Relaxed structures from a DFT study of one Mn atom on free-standing pristine monolayer 1H-MoSe2

They can include metastable forms and reference structures, such as a clean host or a free molecule. Learned potentials proposed many of the starting structures, and made any amorphous part.

A slab (MnMo27Se54, net moment 1 μB), relaxed in r2SCAN+rVV10:
82
Lattice="14.8664 8.5831 0 -14.8664 8.5831 0 0 0 17" pbc="T T F"
Se -1.65 0.952 5.906
Se 1.644 0.953 5.914
Se -6.614 3.818 5.864
Se -3.305 3.829 5.862
Se -0.004 3.801 5.898
Se 3.305 3.813 5.878
Se 6.61 3.817 5.873
Se -11.574 6.681 5.891
Se -8.267 6.682 5.873
Se -4.959 6.681 5.865
Se -1.653 6.673 5.873
Se 1.647 6.665 5.879
Se 4.953 6.674 5.87
Se 8.26 6.676 5.872
Se 11.572 6.685 5.898
Se -9.912 9.541 5.879
Se -6.606 9.542 5.869
Se -3.304 9.539 5.87
Se -0.001 9.532 5.873
Se 3.299 9.531 5.869
Se 6.6 9.536 5.865
Se 9.897 9.53 5.862
Se -4.949 12.406 5.879
Se -1.65 12.396 5.878
Se 1.647 12.395 5.879
Se 4.946 12.4 5.873
Se -0.004 15.265 5.914
Mo -3.337 1.926 7.5
Mo 3.321 1.92 7.541
Mo -8.264 4.771 7.525
Mo -4.96 4.775 7.521
Mo -1.656 4.776 7.539
Mo 1.658 4.761 7.543
Mo 4.959 4.771 7.533
Mo 8.257 4.772 7.532
Mo -9.913 7.633 7.54
Mo -6.608 7.634 7.526
Mo -3.306 7.631 7.526
Mo -0.005 7.628 7.532
Mo 3.301 7.626 7.529
Mo 6.604 7.63 7.526
Mo 9.902 7.628 7.539
Mo -8.253 10.493 7.532
Mo -4.955 10.493 7.529
Mo -1.653 10.485 7.533
Mo 1.652 10.483 7.532
Mo 4.95 10.488 7.526
Mo 8.25 10.49 7.521
Mo -3.295 13.348 7.543
Mo -0.003 13.329 7.54
Mo 3.299 13.35 7.54
Mo -0.002 1.909 7.577
Mo -13.205 7.623 7.571
Mo 13.212 7.629 7.577
Se 1.67 0.965 9.223
Se -6.611 3.816 9.177
Se -3.32 3.819 9.184
Se -0.006 3.837 9.21
Se 3.319 3.828 9.202
Se 6.612 3.817 9.191
Se -11.544 6.664 9.213
Se -8.253 6.675 9.187
Se -4.959 6.677 9.183
Se -1.66 6.682 9.191
Se 1.651 6.678 9.19
Se 4.956 6.681 9.187
Se 8.249 6.678 9.191
Se 11.54 6.669 9.21
Se -9.893 9.54 9.198
Se -6.602 9.537 9.187
Se -3.308 9.533 9.187
Se -0.001 9.53 9.191
Se 3.306 9.531 9.188
Se 6.604 9.538 9.183
Se 9.898 9.548 9.184
Se -4.958 12.396 9.19
Se -1.657 12.377 9.202
Se 1.657 12.379 9.198
Se 4.959 12.392 9.187
Se -0.002 15.236 9.223
Se -1.648 0.951 9.283
Mn -14.846 8.57 11.138

A slab (MnMo27Se54, net moment 3 μB), relaxed in r2SCAN+rVV10:
82
Lattice="14.8664 8.5831 0 -14.8664 8.5831 0 0 0 17" pbc="T T F"
Se -1.617 0.952 6.039
Se -6.591 3.806 5.969
Se -3.29 3.807 5.981
Se 0.018 3.785 6.039
Se 3.327 3.805 5.982
Se -8.248 6.669 5.968
Se -4.94 6.665 5.969
Se -1.636 6.652 5.982
Se 1.673 6.651 5.982
Se 4.978 6.664 5.969
Se 8.286 6.669 5.968
Se -13.211 9.534 6.038
Se -9.901 9.534 5.982
Se -6.591 9.526 5.961
Se -3.285 9.523 5.961
Se 0.019 9.516 5.968
Se 3.322 9.522 5.961
Se 6.628 9.526 5.961
Se 9.94 9.534 5.982
Se -8.238 12.389 5.969
Se -4.934 12.388 5.961
Se -1.631 12.383 5.969
Se 1.669 12.383 5.969
Se 4.972 12.387 5.961
Se 0.019 15.241 5.982
Se -3.272 15.252 5.982
Se 3.311 15.251 5.982
Mo -4.944 4.761 7.634
Mo 4.982 4.761 7.634
Mo -9.894 7.619 7.635
Mo -6.593 7.622 7.622
Mo -3.289 7.624 7.626
Mo 0.019 7.616 7.635
Mo 3.327 7.623 7.626
Mo 6.631 7.622 7.622
Mo 9.932 7.619 7.635
Mo -8.233 10.48 7.626
Mo -4.936 10.479 7.618
Mo -1.634 10.473 7.622
Mo 1.672 10.473 7.622
Mo 4.974 10.478 7.618
Mo 8.271 10.479 7.625
Mo -6.583 13.342 7.622
Mo -3.287 13.333 7.626
Mo 0.019 13.331 7.634
Mo 3.326 13.333 7.626
Mo 6.621 13.341 7.622
Mo -3.31 1.929 7.654
Mo 0.021 1.895 7.719
Mo -1.675 4.763 7.655
Mo 1.71 4.761 7.655
Mo -11.52 10.511 7.655
Mo -1.616 16.164 7.655
Mo 1.656 16.163 7.655
Se -3.322 3.825 9.32
Se 3.359 3.824 9.32
Se 0.018 3.877 9.337
Se -8.237 6.662 9.282
Se -4.946 6.676 9.283
Se -1.646 6.686 9.293
Se 1.684 6.685 9.293
Se 4.984 6.676 9.283
Se 8.276 6.663 9.282
Se -13.131 9.487 9.337
Se -9.866 9.526 9.293
Se -6.582 9.527 9.279
Se -3.289 9.53 9.279
Se 0.019 9.528 9.282
Se 3.327 9.529 9.279
Se 6.621 9.526 9.279
Se 9.905 9.526 9.293
Se 13.17 9.489 9.337
Se -8.225 12.389 9.283
Se -4.938 12.381 9.279
Se -1.639 12.372 9.283
Se 1.676 12.372 9.283
Se 4.976 12.38 9.279
Se 8.263 12.388 9.283
Se -3.296 15.226 9.293
Se 0.019 15.205 9.32
Se 3.335 15.224 9.293
Mn 0.021 1.896 11.039

A slab (MnMo27Se54, net moment 1 μB), relaxed in r2SCAN+rVV10:
82
Lattice="14.8664 8.5831 0 -14.8664 8.5831 0 0 0 17" pbc="T T F"
Se -1.638 0.963 6.037
Se 1.636 0.963 6.036
Se -6.611 3.818 5.968
Se -3.31 3.818 5.98
Se -0.002 3.796 6.037
Se 3.308 3.818 5.979
Se 6.609 3.818 5.968
Se -8.268 6.68 5.966
Se -4.96 6.676 5.968
Se -1.656 6.664 5.98
Se 1.653 6.663 5.98
Se 4.958 6.676 5.968
Se 8.266 6.681 5.967
Se -9.921 9.545 5.98
Se -6.61 9.538 5.96
Se -3.304 9.535 5.96
Se -0.001 9.528 5.967
Se 3.302 9.534 5.96
Se 6.608 9.538 5.96
Se 9.919 9.545 5.981
Se -4.954 12.399 5.96
Se -1.651 12.395 5.969
Se 1.649 12.395 5.968
Se 4.952 12.399 5.96
Se -3.293 15.263 5.981
Se -0.001 15.253 5.981
Se 3.29 15.263 5.981
Mo -4.964 4.773 7.633
Mo 4.962 4.773 7.632
Mo 8.264 4.77 7.621
Mo -9.914 7.63 7.633
Mo -6.613 7.634 7.62
Mo -3.309 7.635 7.625
Mo -0.001 7.628 7.633
Mo 3.307 7.635 7.624
Mo 6.61 7.634 7.621
Mo 9.911 7.631 7.634
Mo -8.253 10.491 7.624
Mo -4.957 10.491 7.617
Mo -1.654 10.485 7.621
Mo 1.652 10.485 7.621
Mo 4.954 10.49 7.617
Mo 8.25 10.491 7.625
Mo -3.308 13.345 7.625
Mo -0.001 13.343 7.633
Mo 3.305 13.345 7.625
Mo 6.6 13.353 7.621
Mo -3.331 1.94 7.653
Mo 0 1.906 7.717
Mo 3.327 1.94 7.652
Mo -1.694 4.774 7.653
Mo 1.692 4.772 7.652
Mo -1.637 16.176 7.654
Mo 1.635 16.176 7.653
Se -3.341 3.836 9.318
Se 3.339 3.835 9.318
Se -0.001 3.886 9.333
Se -8.258 6.674 9.281
Se -4.966 6.688 9.282
Se -1.666 6.697 9.292
Se 1.664 6.696 9.291
Se 4.964 6.688 9.281
Se 8.255 6.674 9.281
Se -13.151 9.5 9.334
Se -9.887 9.538 9.291
Se -6.603 9.538 9.278
Se -3.309 9.541 9.279
Se -0.001 9.54 9.281
Se 3.306 9.541 9.278
Se 6.6 9.538 9.279
Se 9.884 9.537 9.292
Se 13.148 9.5 9.335
Se -8.245 12.4 9.281
Se -4.959 12.392 9.279
Se -1.659 12.384 9.282
Se 1.656 12.384 9.282
Se 4.956 12.392 9.278
Se 8.243 12.4 9.282
Se -3.317 15.237 9.292
Se -0.001 15.218 9.318
Se 3.315 15.237 9.292
Mn -0.001 1.905 11.04

A slab (MnMo27Se54, net moment 1 μB), relaxed in r2SCAN+rVV10:
82
Lattice="14.8664 8.5831 0 -14.8664 8.5831 0 0 0 17" pbc="T T F"
Se -11.531 6.661 6.529
Se 3.327 9.532 6.532
Se -4.994 12.369 6.526
Se -1.661 12.371 6.516
Se 1.676 12.384 6.51
Se 5 12.393 6.532
Se -3.335 15.214 6.548
Se 0.007 15.234 6.543
Se -6.537 3.811 6.614
Se 6.565 3.8 6.568
Se -4.922 6.643 6.637
Se -8.237 6.669 6.567
Se 4.95 6.651 6.576
Se 8.252 6.665 6.554
Se 13.155 9.449 6.635
Se -13.184 9.512 6.559
Se -6.631 9.513 6.561
Se -3.314 9.518 6.57
Se 0.005 9.523 6.568
Se 6.648 9.531 6.568
Se 9.946 9.54 6.625
Se -9.951 9.551 6.6
Se 3.217 3.829 6.677
Se -1.635 6.681 6.678
Se 1.631 6.65 6.67
Se -3.176 3.816 6.865
Se -0.057 3.773 7
Mo -9.906 7.608 8.217
Mo -6.607 7.628 8.244
Mo 6.612 7.615 8.219
Mo 9.892 7.592 8.237
Mo 3.334 7.67 8.23
Mo -8.268 10.481 8.23
Mo -4.983 10.489 8.205
Mo -1.654 10.504 8.206
Mo 1.678 10.505 8.189
Mo 4.975 10.494 8.195
Mo -6.625 13.333 8.204
Mo -3.33 13.3 8.182
Mo 0.011 13.312 8.17
Mo 3.328 13.336 8.179
Mo 6.622 13.341 8.224
Mo -1.68 16.094 8.229
Mo 1.693 16.163 8.205
Mo -0.032 1.589 8.311
Mo 3.272 1.892 8.297
Mo -4.965 4.778 8.335
Mo 4.949 4.754 8.261
Mo -3.304 7.678 8.292
Mo -0.002 7.702 8.31
Mo 8.274 10.474 8.265
Mo 1.696 4.848 8.435
Mo 11.542 10.355 8.403
Mo -1.636 5.031 8.581
Se -1.651 12.4 9.845
Se 1.674 12.399 9.837
Se 0.038 15.165 9.846
Mn -1.301 2.884 9.889
Se 8.238 6.637 9.879
Se -8.264 6.664 9.884
Se -4.981 6.725 9.945
Se 4.972 6.685 9.891
Se -9.899 9.505 9.896
Se -6.617 9.541 9.886
Se 6.59 9.523 9.879
Se -3.327 9.62 9.889
Se 0.025 9.645 9.892
Se 3.332 9.586 9.865
Se -8.248 12.383 9.89
Se -4.979 12.381 9.859
Se 4.957 12.39 9.857
Se 8.214 12.384 9.929
Se -3.349 15.142 9.871
Se 3.329 15.209 9.866
Se 3.36 3.796 9.982
Se 1.734 6.86 9.959
Se -13.181 9.419 9.952
Se 9.835 9.445 9.972
Se -3.432 3.852 10.121
Se -1.673 6.965 10.089
Se 13.152 9.184 10.096
Se 0.202 4.425 10.49

A slab (MnMo27Se54, net moment 1 μB), relaxed in r2SCAN+rVV10:
82
Lattice="14.8664 8.5831 0 -14.8664 8.5831 0 0 0 17" pbc="T T F"
Se -1.653 6.87 6.742
Se -13.048 9.44 6.742
Se 9.742 9.44 6.742
Se 3.313 3.796 6.844
Se 8.207 6.636 6.84
Se -8.232 6.659 6.844
Se -4.946 6.694 6.844
Se 1.64 6.694 6.844
Se 4.926 6.659 6.844
Se 11.54 6.676 6.844
Se -9.853 9.513 6.839
Se -6.59 9.539 6.837
Se 3.284 9.539 6.837
Se 6.547 9.512 6.839
Se -3.313 9.6 6.84
Se 0.008 9.6 6.84
Se -8.267 12.38 6.837
Se -4.968 12.413 6.837
Se -1.653 12.43 6.844
Se 1.662 12.413 6.837
Se 4.962 12.381 6.837
Se 8.248 12.379 6.844
Se 3.353 15.22 6.84
Se 0.02 15.259 6.844
Se -3.32 3.824 6.887
Se 0.013 3.823 6.887
Se 13.213 9.519 6.887
Mo 0.343 1.709 8.499
Mn -1.653 2.861 8.486
Mo 4.953 4.746 8.501
Mo -4.997 4.792 8.499
Mo 1.691 4.792 8.499
Mo -1.653 5.165 8.499
Mo -13.146 7.605 8.5
Mo -9.874 7.608 8.501
Mo -6.588 7.639 8.501
Mo 3.283 7.639 8.501
Mo 6.568 7.607 8.501
Mo 9.84 7.604 8.501
Mo -3.291 7.703 8.501
Mo -0.014 7.703 8.5
Mo 11.218 10.292 8.499
Mo -11.507 10.442 8.5
Mo 8.201 10.442 8.5
Mo -8.231 10.481 8.501
Mo -4.963 10.52 8.501
Mo -1.653 10.534 8.501
Mo 1.657 10.521 8.501
Mo 4.925 10.481 8.501
Mo -6.631 13.331 8.501
Mo 3.325 13.331 8.501
Mo 6.608 13.329 8.501
Mo -3.323 13.364 8.501
Mo 0.018 13.364 8.501
Mo -1.653 16.166 8.499
Se -3.317 3.822 10.106
Se 0.01 3.821 10.105
Se 13.214 9.523 10.106
Se 3.312 3.796 10.157
Se 8.208 6.637 10.163
Se -8.232 6.659 10.158
Se -4.945 6.693 10.157
Se 1.639 6.693 10.157
Se 4.926 6.659 10.158
Se 11.541 6.677 10.157
Se -9.854 9.513 10.162
Se -6.59 9.539 10.166
Se 3.284 9.539 10.166
Se 6.548 9.513 10.163
Se -3.313 9.599 10.163
Se 0.008 9.599 10.163
Se -8.268 12.38 10.166
Se -4.968 12.413 10.166
Se -1.653 12.431 10.158
Se 1.662 12.413 10.166
Se 4.962 12.381 10.166
Se 8.249 12.379 10.157
Se 3.353 15.221 10.162
Se 0.02 15.261 10.157
Se -1.653 6.867 10.258
Se -13.05 9.441 10.258
Se 9.744 9.441 10.258
